Relaxed surfaces of Sc4HfN5 (Immm)

Miller indices refer to the conventional cell with roughly a = 3.1 Å, b = 4.4 Å, c = 15.7 Å. A slab's termination, or an adsorbate's site, needn't be the most stable one. Unless it was free, the lattice is the bulk crystal's, which may come from another functional.

A (010) slab (5 Hf, 25 N and 20 Sc atoms), relaxed in LDA:
50
Lattice="3.1353 0 0 0 15.6857 0 0 0 23.8512" pbc="T T F"
N 1.568 1.521 7.511
N 1.568 4.698 7.519
Sc 0 6.259 7.545
Sc 0 9.427 7.545
N 1.568 10.988 7.519
N 1.568 14.165 7.511
Hf 0 0 7.633
Sc 0 3.168 7.565
N 1.568 7.843 7.553
Sc 0 12.518 7.565
N 0 0 9.691
Sc 1.568 1.621 9.747
N 0 3.143 9.685
Sc 1.568 4.702 9.723
N 0 6.298 9.688
Hf 1.568 7.843 9.72
N 0 9.388 9.688
Sc 1.568 10.984 9.723
N 0 12.543 9.685
Sc 1.568 14.065 9.747
Hf 0 0 11.926
N 1.568 1.55 11.926
Sc 0 3.162 11.926
N 1.568 4.707 11.926
Sc 0 6.247 11.926
N 1.568 7.843 11.926
Sc 0 9.439 11.926
N 1.568 10.978 11.926
Sc 0 12.524 11.926
N 1.568 14.135 11.926
Sc 1.568 1.621 14.104
Sc 1.568 4.702 14.128
Hf 1.568 7.843 14.131
Sc 1.568 10.984 14.128
Sc 1.568 14.065 14.104
N 0 0 14.16
N 0 3.143 14.167
N 0 6.298 14.164
N 0 9.388 14.164
N 0 12.543 14.167
Hf 0 0 16.218
N 1.568 1.521 16.34
Sc 0 3.168 16.286
N 1.568 4.698 16.332
Sc 0 6.259 16.306
N 1.568 7.843 16.298
Sc 0 9.427 16.306
N 1.568 10.988 16.332
Sc 0 12.518 16.286
N 1.568 14.165 16.34

A (105) slab (5 Hf, 25 N and 20 Sc atoms), relaxed in LDA:
50
Lattice="4.4256 0 0 -2.2128 11.0882 0 0 0 23.9175" pbc="T T F"
N 2.213 0 7.531
N 0 2.176 7.544
Hf 0 0.026 7.618
Sc 2.213 2.253 7.608
Sc 0 4.442 7.596
N 2.213 4.435 7.556
Sc 2.213 6.618 7.59
N 0 6.655 7.551
Sc 0 8.841 7.577
N 2.213 8.907 7.564
N 2.213 2.218 9.728
N 0 4.432 9.723
Sc 0 6.628 9.738
N 2.213 6.669 9.735
N 0 8.871 9.718
N 2.213 11.079 9.678
Sc 2.213 0.027 9.785
Sc 0 2.248 9.777
Sc 2.213 4.429 9.755
Hf 2.213 8.852 9.76
Sc 2.213 2.214 11.948
Sc 0 4.42 11.946
N 2.213 8.864 11.942
Sc 0 0.009 11.97
N 2.213 0.005 11.955
N 0 2.218 11.962
N 2.213 4.447 11.976
N 0 6.656 11.959
Hf 2.213 6.656 11.959
Sc 0 8.891 11.972
Sc 0 2.196 14.132
Sc 0 11.063 14.14
N 0 0.005 14.19
N 2.213 2.232 14.239
N 0 4.44 14.2
Hf 2.213 4.459 14.157
N 2.213 6.642 14.182
Sc 0 6.684 14.179
N 0 8.879 14.194
Sc 2.213 8.882 14.163
Hf 2.213 2.197 16.299
Sc 0 4.47 16.341
Sc 2.213 6.694 16.328
Sc 0 8.869 16.321
Sc 2.213 11.058 16.31
N 2.213 0.047 16.373
N 0 2.223 16.387
N 2.213 4.404 16.354
N 0 6.656 16.367
N 2.213 8.876 16.361

A (103) slab (4 Hf, 20 N and 16 Sc atoms), relaxed in LDA:
40
Lattice="4.4256 0 0 -2.2128 9.1448 0 0 0 25.2158" pbc="T T F"
Sc 0 0.84 7.542
N 2.213 0.866 7.526
Sc 0 8.043 8.14
N 2.213 8.003 8.08
N 0 5.898 8.602
Hf 2.213 5.946 8.697
Sc 0 3.829 9.189
N 2.213 3.861 9.165
N 0 1.631 9.507
Sc 2.213 1.642 9.499
N 0 8.604 10.185
Sc 2.213 8.64 10.236
N 2.213 6.443 10.698
Sc 0 6.5 10.798
N 0 4.301 11.261
Hf 2.213 4.288 11.293
Sc 0 2.134 11.769
N 2.213 2.177 11.784
N 0 0.013 12.322
Sc 2.213 0.009 12.304
N 0 6.99 12.894
Sc 2.213 6.994 12.912
N 2.213 4.826 13.432
Sc 0 4.869 13.447
Hf 2.213 2.715 13.922
N 0 2.702 13.955
Sc 0 0.503 14.418
N 2.213 0.56 14.518
Sc 0 7.508 14.98
N 2.213 7.544 15.031
N 0 5.372 15.709
Sc 2.213 5.361 15.717
Sc 0 3.174 16.027
N 2.213 3.142 16.051
Hf 2.213 1.057 16.518
N 0 1.105 16.614
N 0 8.145 17.135
Sc 2.213 8.105 17.076
N 2.213 6.137 17.69
Sc 0 6.163 17.673
